Relaxed structures: amorphous Al0.6Hf0.4O1.03N0.44 on 4H-SiC

The learned potential PET-MAD made the insulator by melting and quenching. DFT then relaxed each cell, the stacks only partly.

A periodic stack with two interfaces, and hydrogen caps where the channel is cut (Al27C120H24Hf18N23O54Si120), relaxed in r2SCAN:
386
Lattice="9.2284 5.328 0 -9.2284 5.328 0 0 0 44.464" pbc="T T T"
Si 4.624 2.669 0.03
Si -3.088 5.304 0.017
Si 0.009 5.333 0.02
Si -1.544 7.989 0.049
Si -4.582 2.657 0.061
C 0.006 1.753 0.592
C -1.535 4.427 0.597
C 1.538 4.424 0.618
C 4.605 4.442 0.598
C -6.137 7.101 0.606
C -3.08 7.091 0.618
C -0.015 7.095 0.642
C 3.074 7.103 0.596
C 6.149 7.064 0.639
C -1.53 9.766 0.625
C 1.539 9.757 0.61
C -4.615 4.43 0.659
Si 0.003 1.768 2.488
Si -4.617 4.439 2.526
Si -1.536 4.436 2.503
Si 1.538 4.432 2.507
Si 4.612 4.442 2.508
Si 7.696 4.445 2.508
Si -6.152 7.103 2.505
Si -3.078 7.099 2.52
Si -0.002 7.104 2.525
Si 3.075 7.105 2.507
Si 6.154 7.092 2.52
Si 1.536 9.767 2.498
C -1.538 0.888 3.142
C 1.538 0.888 3.142
C -6.152 3.552 3.142
C -3.076 3.552 3.142
C 0 3.552 3.142
C 3.076 3.552 3.142
C 6.152 3.552 3.142
C -4.614 6.216 3.142
C -1.538 6.216 3.142
C 1.538 6.216 3.142
C 4.614 6.216 3.142
C 0 8.88 3.142
Si -1.538 0.888 5.036
Si 1.538 0.888 5.036
Si -6.152 3.552 5.036
Si -3.076 3.552 5.036
Si 0 3.552 5.036
Si 3.076 3.552 5.036
Si 6.152 3.552 5.036
Si -4.614 6.216 5.036
Si -1.538 6.216 5.036
Si 1.538 6.216 5.036
Si 4.614 6.216 5.036
Si 0 8.88 5.036
C -3.076 1.776 5.666
C 0 1.776 5.666
C 3.076 1.776 5.666
C -7.69 4.44 5.666
C -4.614 4.44 5.666
C -1.538 4.44 5.666
C 1.538 4.44 5.666
C 4.614 4.44 5.666
C 7.69 4.44 5.666
C -3.076 7.104 5.666
C 0 7.104 5.666
C 3.076 7.104 5.666
Si -3.076 1.776 7.554
Si 0 1.776 7.554
Si 3.076 1.776 7.554
Si -7.69 4.44 7.554
Si -4.614 4.44 7.554
Si -1.538 4.44 7.554
Si 1.538 4.44 7.554
Si 4.614 4.44 7.554
Si 7.69 4.44 7.554
Si -3.076 7.104 7.554
Si 0 7.104 7.554
Si 3.076 7.104 7.554
C 0 0 8.178
C -4.614 2.664 8.178
C -1.538 2.664 8.178
C 1.538 2.664 8.178
C 4.614 2.664 8.178
C -6.152 5.328 8.178
C -3.076 5.328 8.178
C 0 5.328 8.178
C 3.076 5.328 8.178
C 6.152 5.328 8.178
C -1.538 7.992 8.178
C 1.538 7.992 8.178
Si 0 0 10.071
Si -4.614 2.664 10.071
Si -1.538 2.664 10.071
Si 1.538 2.664 10.071
Si 4.614 2.664 10.071
Si -6.152 5.328 10.071
Si -3.076 5.328 10.071
Si 0 5.328 10.071
Si 3.076 5.328 10.071
Si 6.152 5.328 10.071
Si -1.538 7.992 10.071
Si 1.538 7.992 10.071
C -3.076 1.776 10.702
C 0 1.776 10.702
C 3.076 1.776 10.702
C -7.69 4.44 10.702
C -4.614 4.44 10.702
C -1.538 4.44 10.702
C 1.538 4.44 10.702
C 4.614 4.44 10.702
C 7.69 4.44 10.702
C -3.076 7.104 10.702
C 0 7.104 10.702
C 3.076 7.104 10.702
H -3.076 1.776 11.772
H 0 1.776 11.772
H 3.076 1.776 11.772
H -7.69 4.44 11.772
H -4.614 4.44 11.772
H -1.538 4.44 11.772
H 1.538 4.44 11.772
H 4.614 4.44 11.772
H 7.69 4.44 11.772
H -3.076 7.104 11.772
H 0 7.104 11.772
H 3.076 7.104 11.772
H -3.076 1.776 15.632
H 0 1.776 15.632
H 3.076 1.776 15.632
H -7.69 4.44 15.632
H -4.614 4.44 15.632
H -1.538 4.44 15.632
H 1.538 4.44 15.632
H 4.614 4.44 15.632
H 7.69 4.44 15.632
H -3.076 7.104 15.632
H 0 7.104 15.632
H 3.076 7.104 15.632
C -3.076 1.776 16.702
C 0 1.776 16.702
C 3.076 1.776 16.702
C -7.69 4.44 16.702
C -4.614 4.44 16.702
C -1.538 4.44 16.702
C 1.538 4.44 16.702
C 4.614 4.44 16.702
C 7.69 4.44 16.702
C -3.076 7.104 16.702
C 0 7.104 16.702
C 3.076 7.104 16.702
Si 0 0 17.333
Si -4.614 2.664 17.333
Si -1.538 2.664 17.333
Si 1.538 2.664 17.333
Si 4.614 2.664 17.333
Si -6.152 5.328 17.333
Si -3.076 5.328 17.333
Si 0 5.328 17.333
Si 3.076 5.328 17.333
Si 6.152 5.328 17.333
Si -1.538 7.992 17.333
Si 1.538 7.992 17.333
C 0 0 19.227
C -4.614 2.664 19.227
C -1.538 2.664 19.227
C 1.538 2.664 19.227
C 4.614 2.664 19.227
C -6.152 5.328 19.227
C -3.076 5.328 19.227
C 0 5.328 19.227
C 3.076 5.328 19.227
C 6.152 5.328 19.227
C -1.538 7.992 19.227
C 1.538 7.992 19.227
Si -3.076 1.776 19.85
Si 0 1.776 19.85
Si 3.076 1.776 19.85
Si -7.69 4.44 19.85
Si -4.614 4.44 19.85
Si -1.538 4.44 19.85
Si 1.538 4.44 19.85
Si 4.614 4.44 19.85
Si 7.69 4.44 19.85
Si -3.076 7.104 19.85
Si 0 7.104 19.85
Si 3.076 7.104 19.85
C -3.076 1.776 21.738
C 0 1.776 21.738
C 3.076 1.776 21.738
C -7.69 4.44 21.738
C -4.614 4.44 21.738
C -1.538 4.44 21.738
C 1.538 4.44 21.738
C 4.614 4.44 21.738
C 7.69 4.44 21.738
C -3.076 7.104 21.738
C 0 7.104 21.738
C 3.076 7.104 21.738
Si -1.538 0.888 22.369
Si 1.538 0.888 22.369
Si -6.152 3.552 22.369
Si -3.076 3.552 22.369
Si 0 3.552 22.369
Si 3.076 3.552 22.369
Si 6.152 3.552 22.369
Si -4.614 6.216 22.369
Si -1.538 6.216 22.369
Si 1.538 6.216 22.369
Si 4.614 6.216 22.369
Si 0 8.88 22.369
C -1.538 0.888 24.262
C 1.538 0.888 24.262
C -6.152 3.552 24.262
C -3.076 3.552 24.262
C 0 3.552 24.262
C 3.076 3.552 24.262
C 6.152 3.552 24.262
C -4.614 6.216 24.262
C -1.538 6.216 24.262
C 1.538 6.216 24.262
C 4.614 6.216 24.262
C 0 8.88 24.262
Si -3.072 1.78 24.866
Si 0 1.78 24.899
Si 3.068 1.788 24.928
Si -4.612 4.44 24.866
Si -1.536 4.434 24.94
Si 1.531 4.444 24.918
Si 4.609 4.44 24.868
Si -3.084 7.104 24.883
Si 0.015 7.099 24.91
Si 3.065 7.11 24.916
Si -1.522 9.769 24.854
Si 1.534 9.757 24.896
C -3.072 1.775 26.737
C -4.61 4.447 26.716
C 4.612 4.452 26.735
C -1.493 9.769 26.718
C -0.008 1.789 26.776
C 1.527 4.467 26.826
C -3.089 7.12 26.769
C 0.024 7.097 26.822
C 3.06 7.122 26.836
C 1.532 9.758 26.776
C 3.052 1.812 26.894
C -1.544 4.428 26.902
Si 6.187 5.319 27.236
Si -4.6 2.672 27.331
Si -6.151 5.309 27.337
Si -1.525 7.992 27.282
Si 0.032 0.026 27.396
Si 4.625 2.707 27.418
Si -3.116 5.349 27.436
Si 3.086 5.34 27.417
Si -1.549 2.604 27.478
Si 1.453 2.72 27.514
Si -0.003 5.338 27.509
Si 1.536 8.02 27.577
O 6.349 5.225 28.864
O -1.549 8.008 28.936
O 0.198 0.131 29.043
O -4.444 2.738 28.963
O -6.121 5.07 28.952
O 3.142 5.268 29.042
O -3.353 5.413 29.034
O -1.566 2.267 29.106
O 1.124 2.894 29.128
O 4.765 2.966 29.094
O 0.008 5.509 29.208
N 1.38 8.129 29.356
Al -4.528 4.393 29.851
Al -2.877 8.979 29.852
Al -7.617 4.736 30.043
Al -0.254 7.2 30.016
Al -0.029 1.801 30.203
Al 3.791 4.139 30.2
Hf 5.956 6.705 30.327
Al 0.772 4.546 30.819
O 5.291 4.732 30.922
O 1.487 0.974 30.953
O -3.238 3.492 30.992
O -1.95 8.273 31.207
N -5.707 4.529 31.333
O 7.687 5.993 31.268
O 4.156 7.06 31.32
O 2.492 4.122 31.395
Hf 2.165 7.62 31.387
N -0.317 3.213 31.616
N 0.567 6.33 31.636
O 0.709 9.174 31.649
Al -6.192 6.266 31.883
N -4.751 7.465 32.077
Al -1.976 3.979 32.213
Al -4.691 3.273 32.267
Al -2.974 7.35 32.403
O -2.168 5.746 32.47
Hf -0.947 9.772 32.497
Al 3.326 3.34 32.859
O 2.172 1.999 33.228
O 3.01 8.156 33.225
O -3.269 3.213 33.335
Hf 0.26 2.321 33.596
Hf -0.571 6.343 33.707
O -0.277 0.414 33.844
N -1.782 8.094 33.779
O -0.706 4.274 34.011
O 3.597 4.422 34.177
Al 2.885 7.722 34.862
Al -3.298 2.772 35.003
O 1.315 6.95 35.039
O -1.666 2.156 35.293
O 4.499 7.067 35.281
O 0.872 2.908 35.473
O 6.493 4.976 35.609
Hf 4.501 4.922 35.8
N -1.126 6.243 35.817
O -6.444 3.824 35.956
Hf -2.2 8.16 35.988
Hf -0.857 4.072 36.142
N -3.265 4.202 36.094
O -0.561 9.258 36.375
O 5.04 3.119 36.568
Hf 7.986 5.967 36.556
Al 0.527 6.613 36.602
Al 1.186 9.393 36.719
Al -4.91 4.016 36.944
O -8.3 5.762 36.923
Al 1.348 2.134 37.004
O 0.813 5.038 37.279
Al -2.953 5.561 37.318
O 3.675 5.644 37.5
O -0.399 2.451 37.557
O 1.152 7.889 37.738
N 2.653 2.747 38.034
N -4.741 5.636 38.016
N -2.424 7.236 37.996
O 6.667 6.404 38.092
O -1.71 4.61 38.223
N -5.019 2.94 38.429
Hf 2.32 4.554 38.629
Hf -4.524 7.67 38.691
Hf -1.626 2.686 39.192
Hf 4.77 6.489 39.152
Al -5.366 4.517 39.33
Al 1.498 8.028 39.488
Hf -1.658 6.366 39.749
N 4.242 4.373 39.826
N -7.124 4.369 40.133
O 2.763 7.024 40.412
N -0.226 1.826 40.454
N 0.055 7.338 40.468
O -3.068 1.925 40.575
N 1.443 4.566 40.569
N -3.259 7.198 40.644
O -1.738 4.308 40.665
O -5.874 7.048 40.672
O -4.423 4.46 40.836
O 7.591 4.392 40.872
Hf -7.722 6.15 41.334
Hf 3.159 3.729 41.475
Al 1.329 6.252 41.607
Hf -0.023 3.538 41.702
Al 7.623 6.092 41.73
Al -4.501 6.176 41.733
Al -2.905 8.755 41.732
Al -3.061 3.546 41.818
Hf 3.078 8.736 41.83
Al -0.245 8.775 41.792
N 0.027 10.571 42.627
N -1.673 2.565 42.745
N 1.574 2.603 42.674
N -6.111 5.32 42.714
N 1.411 7.926 42.716
O -3.207 5.244 42.832
O 6.215 5.169 42.773
O 2.972 5.331 42.789
O 0.112 5.364 42.821
O -4.492 8.053 42.791
O -4.495 2.754 42.85
O -1.58 8.056 42.853
Si -1.554 2.62 44.444
Si 1.547 2.635 44.41
Si -6.151 5.319 44.437
Si 3.056 5.329 44.45
Si 6.158 5.297 44.436
Si 0.02 10.633 44.374
Si 1.506 7.981 44.452

A periodic stack with two interfaces, and hydrogen caps where the channel is cut (Al27C120H24Hf18N23O54Si120), relaxed in r2SCAN:
386
Lattice="9.2284 5.328 0 -9.2284 5.328 0 0 0 45.1826" pbc="T T T"
Si -4.61 2.682 0.032
Si 6.128 5.316 0.035
Si 1.556 8.001 0.024
Si -4.592 7.988 0.059
C -3.055 1.783 0.595
C 0.019 1.773 0.571
C -7.678 4.441 0.645
C 1.559 4.437 0.632
C 7.691 4.442 0.592
C -4.619 4.452 0.634
C -1.518 4.479 0.614
C -6.138 7.109 0.626
C -3.06 7.117 0.641
C 0.016 7.121 0.621
C 3.09 7.089 0.598
C 4.614 4.431 0.654
Si -3.069 1.778 2.504
Si 0.003 1.775 2.492
Si -7.687 4.44 2.52
Si -4.616 4.443 2.514
Si -1.534 4.449 2.5
Si 1.541 4.439 2.513
Si 4.612 4.436 2.532
Si -6.15 7.103 2.516
Si -3.069 7.105 2.519
Si -0.001 7.106 2.506
Si 3.077 7.098 2.508
Si -1.537 9.765 2.501
C -1.538 0.888 3.142
C 1.538 0.888 3.142
C -6.152 3.552 3.142
C -3.076 3.552 3.142
C 0 3.552 3.142
C 3.076 3.552 3.142
C 6.152 3.552 3.142
C -4.614 6.216 3.142
C -1.538 6.216 3.142
C 1.538 6.216 3.142
C 4.614 6.216 3.142
C 0 8.88 3.142
Si -1.538 0.888 5.036
Si 1.538 0.888 5.036
Si -6.152 3.552 5.036
Si -3.076 3.552 5.036
Si 0 3.552 5.036
Si 3.076 3.552 5.036
Si 6.152 3.552 5.036
Si -4.614 6.216 5.036
Si -1.538 6.216 5.036
Si 1.538 6.216 5.036
Si 4.614 6.216 5.036
Si 0 8.88 5.036
C -3.076 1.776 5.666
C 0 1.776 5.666
C 3.076 1.776 5.666
C -7.69 4.44 5.666
C -4.614 4.44 5.666
C -1.538 4.44 5.666
C 1.538 4.44 5.666
C 4.614 4.44 5.666
C 7.69 4.44 5.666
C -3.076 7.104 5.666
C 0 7.104 5.666
C 3.076 7.104 5.666
Si -3.076 1.776 7.554
Si 0 1.776 7.554
Si 3.076 1.776 7.554
Si -7.69 4.44 7.554
Si -4.614 4.44 7.554
Si -1.538 4.44 7.554
Si 1.538 4.44 7.554
Si 4.614 4.44 7.554
Si 7.69 4.44 7.554
Si -3.076 7.104 7.554
Si 0 7.104 7.554
Si 3.076 7.104 7.554
C 0 0 8.178
C -4.614 2.664 8.178
C -1.538 2.664 8.178
C 1.538 2.664 8.178
C 4.614 2.664 8.178
C -6.152 5.328 8.178
C -3.076 5.328 8.178
C 0 5.328 8.178
C 3.076 5.328 8.178
C 6.152 5.328 8.178
C -1.538 7.992 8.178
C 1.538 7.992 8.178
Si 0 0 10.071
Si -4.614 2.664 10.071
Si -1.538 2.664 10.071
Si 1.538 2.664 10.071
Si 4.614 2.664 10.071
Si -6.152 5.328 10.071
Si -3.076 5.328 10.071
Si 0 5.328 10.071
Si 3.076 5.328 10.071
Si 6.152 5.328 10.071
Si -1.538 7.992 10.071
Si 1.538 7.992 10.071
C -3.076 1.776 10.702
C 0 1.776 10.702
C 3.076 1.776 10.702
C -7.69 4.44 10.702
C -4.614 4.44 10.702
C -1.538 4.44 10.702
C 1.538 4.44 10.702
C 4.614 4.44 10.702
C 7.69 4.44 10.702
C -3.076 7.104 10.702
C 0 7.104 10.702
C 3.076 7.104 10.702
H -3.076 1.776 11.772
H 0 1.776 11.772
H 3.076 1.776 11.772
H -7.69 4.44 11.772
H -4.614 4.44 11.772
H -1.538 4.44 11.772
H 1.538 4.44 11.772
H 4.614 4.44 11.772
H 7.69 4.44 11.772
H -3.076 7.104 11.772
H 0 7.104 11.772
H 3.076 7.104 11.772
H -3.076 1.776 15.632
H 0 1.776 15.632
H 3.076 1.776 15.632
H -7.69 4.44 15.632
H -4.614 4.44 15.632
H -1.538 4.44 15.632
H 1.538 4.44 15.632
H 4.614 4.44 15.632
H 7.69 4.44 15.632
H -3.076 7.104 15.632
H 0 7.104 15.632
H 3.076 7.104 15.632
C -3.076 1.776 16.702
C 0 1.776 16.702
C 3.076 1.776 16.702
C -7.69 4.44 16.702
C -4.614 4.44 16.702
C -1.538 4.44 16.702
C 1.538 4.44 16.702
C 4.614 4.44 16.702
C 7.69 4.44 16.702
C -3.076 7.104 16.702
C 0 7.104 16.702
C 3.076 7.104 16.702
Si 0 0 17.333
Si -4.614 2.664 17.333
Si -1.538 2.664 17.333
Si 1.538 2.664 17.333
Si 4.614 2.664 17.333
Si -6.152 5.328 17.333
Si -3.076 5.328 17.333
Si 0 5.328 17.333
Si 3.076 5.328 17.333
Si 6.152 5.328 17.333
Si -1.538 7.992 17.333
Si 1.538 7.992 17.333
C 0 0 19.227
C -4.614 2.664 19.227
C -1.538 2.664 19.227
C 1.538 2.664 19.227
C 4.614 2.664 19.227
C -6.152 5.328 19.227
C -3.076 5.328 19.227
C 0 5.328 19.227
C 3.076 5.328 19.227
C 6.152 5.328 19.227
C -1.538 7.992 19.227
C 1.538 7.992 19.227
Si -3.076 1.776 19.85
Si 0 1.776 19.85
Si 3.076 1.776 19.85
Si -7.69 4.44 19.85
Si -4.614 4.44 19.85
Si -1.538 4.44 19.85
Si 1.538 4.44 19.85
Si 4.614 4.44 19.85
Si 7.69 4.44 19.85
Si -3.076 7.104 19.85
Si 0 7.104 19.85
Si 3.076 7.104 19.85
C -3.076 1.776 21.738
C 0 1.776 21.738
C 3.076 1.776 21.738
C -7.69 4.44 21.738
C -4.614 4.44 21.738
C -1.538 4.44 21.738
C 1.538 4.44 21.738
C 4.614 4.44 21.738
C 7.69 4.44 21.738
C -3.076 7.104 21.738
C 0 7.104 21.738
C 3.076 7.104 21.738
Si -1.538 0.888 22.369
Si 1.538 0.888 22.369
Si -6.152 3.552 22.369
Si -3.076 3.552 22.369
Si 0 3.552 22.369
Si 3.076 3.552 22.369
Si 6.152 3.552 22.369
Si -4.614 6.216 22.369
Si -1.538 6.216 22.369
Si 1.538 6.216 22.369
Si 4.614 6.216 22.369
Si 0 8.88 22.369
C -1.538 0.888 24.262
C 1.538 0.888 24.262
C -6.152 3.552 24.262
C -3.076 3.552 24.262
C 0 3.552 24.262
C 3.076 3.552 24.262
C 6.152 3.552 24.262
C -4.614 6.216 24.262
C -1.538 6.216 24.262
C 1.538 6.216 24.262
C 4.614 6.216 24.262
C 0 8.88 24.262
Si -3.076 1.78 24.874
Si 0.002 1.765 24.89
Si 3.071 1.773 24.919
Si -7.685 4.439 24.904
Si -4.617 4.442 24.89
Si -1.537 4.438 24.899
Si 1.526 4.433 24.909
Si 4.607 4.437 24.886
Si -3.068 7.103 24.89
Si -0.005 7.104 24.9
Si 3.072 7.095 24.885
Si -1.537 9.768 24.883
C -3.077 1.79 26.744
C 0 1.736 26.778
C 3.06 1.766 26.844
C -4.621 4.44 26.768
C -1.545 4.425 26.819
C 1.486 4.415 26.808
C 4.591 4.424 26.762
C 7.686 4.444 26.766
C -3.055 7.096 26.772
C -0.023 7.109 26.803
C 3.061 7.065 26.751
C 1.547 9.754 26.818
Si 6.125 5.341 27.346
Si -1.521 2.634 27.364
Si -6.138 5.303 27.45
Si -3.084 5.319 27.404
Si -0.04 5.339 27.442
Si 3.043 5.282 27.405
Si -4.598 7.979 27.397
Si -1.554 8.022 27.417
Si 1.552 7.959 27.407
Si 4.583 7.974 27.367
Si -0.003 10.622 27.415
Si 1.497 2.64 27.486
O -1.424 2.501 29.034
O 2.86 5.205 29.018
N 6.084 5.406 29.036
O 1.295 2.501 29.108
O -6.001 5.226 29.149
O -3.092 5.372 29.05
O -0.068 5.496 29.125
N -4.434 7.9 29.095
N 1.526 7.897 29.131
N 4.555 7.985 29.057
O -1.528 8.265 29.121
O 0.031 10.544 29.12
Al 1.613 6.088 29.884
Al 0.089 1.515 30.043
Al 0.066 8.712 29.976
Hf -3.08 1.841 30.07
Hf 5.954 3.852 30.225
Hf -4.516 6.232 30.188
Hf 3.189 8.546 30.432
Al -0.879 5.503 30.849
O -1.279 1.327 31.244
O -0.18 7.147 31.232
N 2.654 6.743 31.33
O 1.399 1.387 31.378
O 1.13 9.36 31.371
O -4.026 2.969 31.524
N 0.704 4.559 31.461
O 5.496 5.648 31.573
N 4.499 2.638 31.696
N -2.733 5.69 31.729
Hf 2.322 3.163 31.821
O -5.61 4.944 31.984
N -1.883 9.137 31.984
Al -7.381 5.337 32.407
Al 4.006 6.118 32.378
Al -3.884 4.371 32.519
Al 7.123 5.654 32.451
Al 1.512 5.811 32.512
Hf -3.062 7.449 32.782
Hf -0.06 8.455 32.939
N 2.968 4.786 33.299
O 2.151 2.189 33.634
O 4.067 7.284 33.687
O 1.076 6.921 33.788
O 6.848 6.487 33.952
N 0.835 10.133 33.978
O -1.506 7.803 34.232
O -3.541 3.99 34.264
Al -3.657 2.139 34.611
O -3.996 6.934 34.557
Hf 3.453 3.447 34.916
Hf 0.905 1.513 35.11
Hf 2.709 6.719 35.173
Al -3.826 5.325 35.443
O -0.139 3.042 35.799
O 5.205 3.882 35.838
Al 0.818 9.367 35.788
O 4.688 6.865 36.044
Hf -2.469 7.928 35.997
O 1.809 8.042 36.204
N 2.397 2.329 36.269
N 2.617 4.967 36.287
O -5.238 5.149 36.328
O -2.366 5.871 36.347
O -0.832 9.148 36.436
O -8.008 5.485 36.667
Hf 1.021 3.774 37.182
Al -6.383 6.086 37.185
Hf 4.465 5.268 37.423
O 6.444 5.282 37.86
Al -1.833 5.98 38.083
Al -1.38 9.497 38.101
N -2.249 7.808 38.236
O -0.225 5.183 38.453
O 0.83 2.461 38.613
O 4.349 3.643 38.666
O -5.85 6.216 38.862
O -3.199 5.333 38.983
O 4.253 6.565 38.983
O 8.451 5.302 39.294
Hf -4.044 7.46 39.548
Hf 6.421 5.965 39.791
N -2.024 2.428 40.061
Hf 0.049 1.787 40.231
Al -2.611 4.235 40.238
Al 0.108 5.19 40.298
Al -6.175 5.384 40.358
Hf 3.225 7.085 40.677
O 0.52 3.6 41.08
N -6.269 3.744 41.143
N -1.521 5.467 41.109
N 1.491 6.14 41.13
O -7.561 6.183 41.244
O -4.885 6.269 41.322
O -3.372 8.443 41.268
O 4.808 5.915 41.386
O -3.684 3.598 41.465
O 7.487 5.661 41.59
O 0.186 8.771 41.584
O 3.154 3.464 41.652
Hf -2.918 1.917 42.438
Al 4.56 4.33 42.431
Al 1.675 4.376 42.401
Al 1.605 9.64 42.447
Al 2.932 1.797 42.458
Al 0.311 7.121 42.469
Al -1.135 9.557 42.457
Al -4.73 4.491 42.605
Al -3.065 7.142 42.589
Al -1.463 4.699 42.801
N -1.531 2.9 43.429
N -6.222 5.364 43.43
N -3.145 5.433 43.437
N 0.183 5.39 43.424
N -1.539 7.952 43.374
O 1.706 2.728 43.522
O 3.144 5.127 43.51
O -4.528 7.998 43.54
O 1.539 8.046 43.548
O 0.084 10.429 43.523
O -4.576 2.779 43.559
O 5.948 5.288 43.558
Si -1.499 2.717 45.134
Si -1.525 7.982 45.122
Si 1.565 2.673 45.173
Si -6.164 5.338 45.158
Si 3.093 5.301 45.166
Si -3.09 5.355 45.171
Si 0.062 5.354 45.155
Si 0.023 10.634 45.173
